Relaxed structures from a DFT study of the reaction Sb (adatom) + P (top layer) → Sb (top layer) + P (adatom) (an adatom's exchange into the top layer) on clean InP(110)

They can include metastable forms and reference structures, such as a clean host or a free molecule. Learned potentials proposed many of the starting structures, and made any amorphous part.

A slab (H12In30P30Sb, net moment 1 μB), relaxed in r2SCAN+rVV10 with the first 24 atoms held:
73
Lattice="12.4857 0 0 0 11.7716 0 0 0 25" pbc="T T F"
H 0 1.01 6
H 4.162 1.01 6
H 8.324 1.01 6
H 0 6.896 6
H 4.162 6.896 6
H 8.324 6.896 6
H 2.081 3.589 6.261
H 6.243 3.589 6.261
H 10.405 3.589 6.261
H 2.081 9.475 6.261
H 6.243 9.475 6.261
H 10.405 9.475 6.261
In 0 0 7.429
In 4.162 0 7.429
In 8.324 0 7.429
P 2.081 4.414 7.429
P 6.243 4.414 7.429
P 10.405 4.414 7.429
In 0 5.886 7.429
In 4.162 5.886 7.429
In 8.324 5.886 7.429
P 2.081 10.3 7.429
P 6.243 10.3 7.429
P 10.405 10.3 7.429
P 0.004 1.385 9.539
P 4.162 1.384 9.536
P 8.32 1.385 9.539
In 10.404 2.848 9.459
In 2.085 2.863 9.482
In 6.239 2.863 9.482
P 0.004 7.287 9.52
P 4.162 7.271 9.542
P 8.319 7.287 9.52
In 2.086 8.757 9.481
In 6.238 8.757 9.481
In 10.405 8.756 9.483
P 10.405 4.349 11.53
P 2.087 4.286 11.607
P 6.236 4.286 11.607
In 0.032 5.789 11.554
In 4.162 5.78 11.593
In 8.292 5.789 11.554
P 2.084 10.191 11.602
P 6.239 10.191 11.602
P 10.405 10.189 11.606
In 0.002 11.675 11.594
In 4.162 11.685 11.596
In 8.322 11.675 11.594
In 10.406 2.905 13.62
P 0.005 7.237 13.63
P 8.319 7.238 13.631
P 4.162 1.405 13.683
P 8.337 1.402 13.688
P 12.473 1.401 13.688
P 4.162 7.263 13.682
In 2.07 8.731 13.74
In 6.254 8.732 13.74
In 10.405 8.703 13.729
In 2.071 2.885 13.79
In 6.252 2.885 13.79
In 4.162 11.261 15.314
In 8.328 11.252 15.327
In 12.481 11.251 15.327
In 4.161 5.394 15.377
In 0.071 5.514 15.49
In 8.252 5.513 15.49
P 2.092 4.135 16.03
P 6.231 4.135 16.03
P 10.403 4.051 15.954
P 2.08 10.015 15.965
P 6.244 10.015 15.965
P 10.405 9.982 15.963
Sb 10.406 6.409 17.195

A slab (H12In30P30Sb, net moment 1 μB), relaxed in r2SCAN+rVV10 with the first 24 atoms held:
73
Lattice="12.4857 0 0 0 11.7716 0 0 0 25" pbc="T T F"
H 0 1.01 6
H 4.162 1.01 6
H 8.324 1.01 6
H 0 6.896 6
H 4.162 6.896 6
H 8.324 6.896 6
H 2.081 3.589 6.261
H 6.243 3.589 6.261
H 10.405 3.589 6.261
H 2.081 9.475 6.261
H 6.243 9.475 6.261
H 10.405 9.475 6.261
In 0 0 7.429
In 4.162 0 7.429
In 8.324 0 7.429
P 2.081 4.414 7.429
P 6.243 4.414 7.429
P 10.405 4.414 7.429
In 0 5.886 7.429
In 4.162 5.886 7.429
In 8.324 5.886 7.429
P 2.081 10.3 7.429
P 6.243 10.3 7.429
P 10.405 10.3 7.429
P 4.166 1.385 9.539
P 8.324 1.385 9.535
P 12.482 1.384 9.539
In 2.081 2.849 9.46
In 6.247 2.864 9.483
In 10.401 2.863 9.483
P 4.166 7.287 9.52
P 8.324 7.271 9.541
P 12.481 7.287 9.52
In 2.081 8.756 9.484
In 6.248 8.756 9.481
In 10.4 8.756 9.481
P 2.081 4.35 11.53
P 6.249 4.288 11.608
P 10.399 4.288 11.607
In 4.194 5.791 11.556
In 8.324 5.781 11.594
In 12.454 5.791 11.556
P 2.081 10.187 11.608
P 6.247 10.192 11.601
P 10.401 10.191 11.602
In 4.164 11.674 11.594
In 8.324 11.686 11.596
In 12.484 11.674 11.594
In 2.083 2.904 13.618
P 4.166 7.237 13.633
P 12.48 7.237 13.634
P 0.013 1.402 13.686
P 4.151 1.402 13.685
P 8.325 1.407 13.682
P 8.321 7.266 13.682
In 2.081 8.703 13.735
In 6.23 8.733 13.74
In 10.415 8.732 13.742
In 6.234 2.886 13.79
In 10.416 2.886 13.79
In 0.006 11.255 15.327
In 4.156 11.255 15.327
In 8.324 11.263 15.313
In 8.317 5.396 15.376
In 4.231 5.517 15.495
In 12.411 5.51 15.49
P 2.075 4.046 15.95
P 6.25 4.134 16.031
P 10.386 4.138 16.03
P 2.081 9.986 15.966
P 6.242 10.018 15.964
P 10.406 10.018 15.964
Sb 2.08 6.39 17.208

A slab (H12In30P30Sb, net moment 1 μB), relaxed in r2SCAN+rVV10 with the first 24 atoms held:
73
Lattice="12.4857 0 0 0 11.7716 0 0 0 25" pbc="T T F"
H 0 1.01 6
H 4.162 1.01 6
H 8.324 1.01 6
H 0 6.896 6
H 4.162 6.896 6
H 8.324 6.896 6
H 2.081 3.589 6.261
H 6.243 3.589 6.261
H 10.405 3.589 6.261
H 2.081 9.475 6.261
H 6.243 9.475 6.261
H 10.405 9.475 6.261
In 0 0 7.429
In 4.162 0 7.429
In 8.324 0 7.429
P 2.081 4.414 7.429
P 6.243 4.414 7.429
P 10.405 4.414 7.429
In 0 5.886 7.429
In 4.162 5.886 7.429
In 8.324 5.886 7.429
P 2.081 10.3 7.429
P 6.243 10.3 7.429
P 10.405 10.3 7.429
P 4.169 1.384 9.533
P 8.323 1.375 9.548
P 12.482 1.384 9.533
In 2.082 2.85 9.452
In 6.249 2.868 9.486
In 10.4 2.864 9.483
P 4.171 7.286 9.528
P 8.323 7.275 9.533
P 12.479 7.288 9.527
In 2.083 8.744 9.474
In 6.251 8.754 9.483
In 10.396 8.753 9.482
P 2.081 4.387 11.502
P 6.262 4.336 11.593
P 10.386 4.335 11.59
In 4.19 5.828 11.591
In 12.455 5.827 11.586
In 8.325 5.854 11.625
P 6.251 10.141 11.627
P 10.4 10.14 11.628
P 2.083 10.159 11.595
In 4.183 11.619 11.553
In 8.326 11.64 11.595
In 12.467 11.618 11.552
In 2.081 2.784 13.46
P 4.175 1.368 13.567
P 12.474 1.367 13.567
P 8.324 1.372 13.66
In 6.244 2.832 13.687
In 10.403 2.83 13.684
P 0.017 7.255 13.729
P 4.143 7.256 13.731
P 8.324 7.342 13.745
In 2.079 8.808 13.798
In 6.199 8.823 13.877
In 10.447 8.821 13.879
In 4.293 5.312 15.318
In 12.366 5.312 15.32
In 8.329 5.378 15.309
In 8.326 11.313 15.415
In 0.108 11.597 15.596
In 4.058 11.59 15.591
P 2.085 4.043 15.752
P 6.303 4.034 15.98
P 10.352 4.035 15.979
P 2.081 10.041 15.995
P 6.17 10.194 16.04
P 10.482 10.198 16.04
Sb 2.086 1.766 16.985

A slab (H12In30P30Sb, net moment 1 μB), relaxed in r2SCAN+rVV10 with the first 24 atoms held:
73
Lattice="12.4857 0 0 0 11.7716 0 0 0 25" pbc="T T F"
H 0 1.01 6
H 4.162 1.01 6
H 8.324 1.01 6
H 0 6.896 6
H 4.162 6.896 6
H 8.324 6.896 6
H 2.081 3.589 6.261
H 6.243 3.589 6.261
H 10.405 3.589 6.261
H 2.081 9.475 6.261
H 6.243 9.475 6.261
H 10.405 9.475 6.261
In 0 0 7.429
In 4.162 0 7.429
In 8.324 0 7.429
P 2.081 4.414 7.429
P 6.243 4.414 7.429
P 10.405 4.414 7.429
In 0 5.886 7.429
In 4.162 5.886 7.429
In 8.324 5.886 7.429
P 2.081 10.3 7.429
P 6.243 10.3 7.429
P 10.405 10.3 7.429
P 4.166 1.385 9.535
P 8.324 1.375 9.547
P 12.48 1.385 9.535
In 2.081 2.853 9.459
In 6.25 2.865 9.484
In 10.397 2.866 9.484
P 4.169 7.284 9.528
P 8.324 7.278 9.531
P 12.478 7.284 9.528
In 2.081 8.745 9.476
In 6.249 8.753 9.48
In 10.398 8.753 9.481
P 2.081 4.386 11.515
P 6.268 4.332 11.594
P 10.379 4.332 11.594
In 4.197 5.817 11.585
In 12.451 5.816 11.586
In 8.323 5.865 11.628
P 6.248 10.146 11.618
P 10.399 10.146 11.618
P 2.08 10.158 11.598
In 4.18 11.624 11.561
In 8.323 11.639 11.591
In 12.466 11.624 11.561
In 2.08 2.796 13.49
P 4.171 1.371 13.578
P 12.476 1.37 13.577
P 8.323 1.358 13.657
In 6.25 2.823 13.685
In 10.396 2.823 13.686
P 4.163 7.26 13.717
P 12.484 7.26 13.717
P 8.324 7.371 13.737
In 2.081 8.785 13.788
In 6.195 8.854 13.878
In 10.452 8.855 13.879
In 4.413 5.367 15.339
In 8.323 5.398 15.278
In 12.233 5.367 15.34
In 8.323 11.318 15.437
In 0.164 11.599 15.605
In 3.997 11.598 15.605
P 6.36 4.022 15.979
P 10.286 4.022 15.98
P 2.081 9.981 15.993
P 6.147 10.222 16.045
P 10.501 10.222 16.046
Sb 2.08 3.973 16.139
P 2.079 1.506 16.799
